Relaxed structures: P6/mmm ZrB2(10-11) on P63/mmc Sc2O2S(0001)

4 cells of ZrB2(10-11) on 5 of Sc2O2S(0001), with [1-210] along [1-100]; the film is strained by −1.6% and −3.5% in the plane and +0.5% along its normal. The learned potential PET-MAD placed the film on the substrate, for up to three pairs of terminations. DFT then relaxed up to 6 Å on each side of the interface, with the rest of the substrate held and the rest of the film rigid, and the same atoms of each slab alone.

The interface (48 B, 30 O, 15 S, 30 Sc and 24 Zr atoms), relaxed in r2SCAN+rVV10:
147
Lattice="0 6.1096 0 -8.8185 -3.0548 0 0 0 44.8" pbc="T T F"
O -5.294 -1.017 7.124
O -7.058 2.037 7.124
O -3.53 2.038 7.124
O -0.003 2.038 7.124
O -1.766 5.092 7.124
Sc -7.059 -2.037 7.701
Sc -5.295 1.018 7.701
Sc -1.768 1.018 7.701
Sc -3.532 4.072 7.701
Sc -0.004 4.072 7.701
S -7.059 -0.001 9.484
S -3.531 -0.001 9.484
S -0.004 -0.001 9.484
S -5.295 3.054 9.484
S -1.768 3.054 9.484
Sc -7.058 -2.038 11.273
Sc -5.295 1.016 11.273
Sc -1.767 1.016 11.273
Sc -3.531 4.071 11.273
Sc -0.003 4.071 11.273
O -5.295 -1.019 11.788
O -7.059 2.036 11.788
O -3.532 2.036 11.788
O -0.004 2.036 11.788
O -1.768 5.091 11.788
O -7.055 -2.037 13.419
O -5.291 1.018 13.419
O -1.764 1.018 13.419
O -3.527 4.073 13.419
O 0 4.073 13.419
Sc -5.291 -1.018 13.942
Sc -7.055 2.036 13.942
Sc -3.527 2.036 13.942
Sc 0 2.036 13.942
Sc -1.764 5.091 13.942
S -7.055 0 15.735
S -3.527 0 15.735
S 0 0 15.735
S -5.291 3.055 15.735
S -1.764 3.055 15.735
Sc -5.291 -1.018 17.527
Sc -7.055 2.036 17.527
Sc -3.527 2.036 17.527
Sc 0 2.036 17.527
Sc -1.764 5.091 17.527
O -7.055 -2.037 18.051
O -5.291 1.018 18.051
O -1.764 1.018 18.051
O -3.527 4.073 18.051
O 0 4.073 18.051
O -5.274 -1.003 19.67
O -7.06 2.024 19.668
O -3.507 2.029 19.688
O -0.026 2.049 19.681
O -1.77 5.072 19.681
Sc -7.065 -2.048 20.199
Sc -8.817 1.03 20.175
Sc -5.281 1.025 20.187
Sc -1.758 0.995 20.217
Sc -3.543 4.071 20.192
S -7.055 -0.08 21.914
S -5.287 3.069 21.903
S -0.062 0.043 21.988
S -3.446 -0.005 22.078
S -1.783 3.063 22.114
Sc -8.677 1.022 23.554
Sc -5.408 0.937 23.669
Sc -3.622 3.987 23.708
Sc -6.988 -2.064 23.948
O -7.069 2.031 23.977
Sc -1.89 1.218 24.062
O -5.19 -1.036 24.254
O -3.866 2.085 24.352
O -8.761 -0.965 24.5
O -1.131 5.193 25.017
B -2.182 5.144 26.142
B -6.528 0.592 26.36
B -2.069 2.07 26.384
B -6.556 3.603 26.38
Zr -4.687 -0.957 26.476
Zr -4.595 2.092 26.517
Zr -0.183 3.561 26.542
Zr -0.151 0.588 26.552
B -2.687 3.619 26.838
B -2.676 0.552 26.874
B -7.075 -0.948 26.977
B -7.061 2.08 26.988
B -3.806 0.55 28.347
B -3.804 3.633 28.337
B -8.189 -0.96 28.417
B -8.205 2.082 28.39
Zr -1.872 5.143 28.707
Zr -6.262 0.563 28.799
Zr -1.865 2.09 28.764
Zr -6.272 3.622 28.782
B -8.758 -2.494 29.094
B -4.349 -0.966 29.088
B -8.76 0.561 29.099
B -4.338 2.092 29.074
B -5.439 -0.965 30.58
B -1.042 0.559 30.572
B -5.44 2.092 30.577
B -1.043 3.621 30.571
Zr -7.935 -0.965 30.94
Zr -3.519 0.56 30.923
Zr -7.931 2.091 30.942
Zr -3.52 3.62 30.922
B -5.994 0.562 31.297
B -1.585 2.09 31.297
B -5.994 3.617 31.297
B -1.585 5.144 31.297
B -7.098 0.562 32.755
B -2.689 2.089 32.755
B -7.098 3.617 32.755
B -2.689 5.144 32.755
Zr -5.15 -0.964 33.112
Zr -0.74 0.563 33.112
Zr -5.15 2.091 33.112
Zr -0.74 3.618 33.112
B -7.63 -0.964 33.469
B -3.221 0.563 33.469
B -7.63 2.09 33.469
B -3.221 3.618 33.469
B -8.724 -0.965 34.947
B -4.315 0.562 34.947
B -8.724 2.09 34.947
B -4.315 3.617 34.947
Zr -6.793 0.563 35.261
Zr -2.384 2.09 35.261
Zr -6.793 3.618 35.261
Zr -2.384 5.145 35.261
B -4.862 -0.964 35.649
B -0.453 0.563 35.649
B -4.862 2.09 35.649
B -0.453 3.618 35.649
B -5.991 -0.964 37.188
B -1.582 0.563 37.188
B -5.991 2.091 37.188
B -1.582 3.618 37.188
Zr -8.457 -0.964 37.453
Zr -4.048 0.564 37.453
Zr -8.457 2.091 37.453
Zr -4.048 3.618 37.453
B -6.586 0.561 37.695
B -2.177 2.088 37.695
B -6.586 3.615 37.695
B -2.177 5.143 37.695

The strained slab of P6/mmm ZrB2(10-11) alone (48 B and 24 Zr atoms), relaxed in r2SCAN+rVV10:
72
Lattice="0 6.1096 0 -8.8185 -3.0548 0 0 0 25.6" pbc="T T F"
B -6.418 0.542 7.117
B -2.009 2.07 7.116
B -6.418 3.597 7.116
B -2.009 5.124 7.116
Zr -4.574 -0.983 7.32
Zr -0.165 0.544 7.32
Zr -4.574 2.072 7.32
Zr -0.165 3.599 7.32
B -7.017 -0.982 7.652
B -2.608 0.546 7.652
B -7.017 2.074 7.652
B -2.608 3.601 7.652
B -8.173 -0.981 9.14
B -3.764 0.546 9.14
B -8.173 2.073 9.141
B -3.764 3.601 9.14
Zr -6.247 0.545 9.554
Zr -1.837 2.072 9.554
Zr -6.247 3.6 9.554
Zr -1.837 5.127 9.554
B -8.726 -2.509 9.855
B -4.317 -0.982 9.856
B -8.727 0.546 9.856
B -4.317 2.073 9.856
B -5.419 -0.981 11.352
B -1.01 0.547 11.352
B -5.419 2.074 11.352
B -1.01 3.602 11.352
Zr -7.906 -0.98 11.706
Zr -3.497 0.547 11.706
Zr -7.906 2.074 11.706
Zr -3.497 3.602 11.706
B -5.97 0.547 12.072
B -1.561 2.074 12.072
B -5.97 3.602 12.072
B -1.561 5.129 12.072
B -7.073 0.547 13.531
B -2.664 2.074 13.531
B -7.073 3.602 13.531
B -2.664 5.129 13.531
Zr -5.125 -0.979 13.887
Zr -0.716 0.548 13.887
Zr -5.125 2.076 13.887
Zr -0.716 3.603 13.887
B -7.606 -0.98 14.244
B -3.197 0.548 14.244
B -7.606 2.075 14.244
B -3.197 3.603 14.244
B -8.7 -0.98 15.722
B -4.29 0.547 15.722
B -8.7 2.075 15.722
B -4.29 3.602 15.722
Zr -6.769 0.548 16.036
Zr -2.359 2.075 16.036
Zr -6.769 3.603 16.036
Zr -2.359 5.13 16.036
B -4.837 -0.98 16.425
B -0.428 0.548 16.425
B -4.837 2.075 16.425
B -0.428 3.602 16.425
B -5.966 -0.979 17.964
B -1.557 0.548 17.964
B -5.966 2.075 17.964
B -1.557 3.603 17.964
Zr -8.432 -0.979 18.228
Zr -4.023 0.548 18.228
Zr -8.432 2.076 18.228
Zr -4.023 3.603 18.228
B -6.562 0.545 18.47
B -2.153 2.073 18.47
B -6.562 3.6 18.47
B -2.153 5.128 18.47
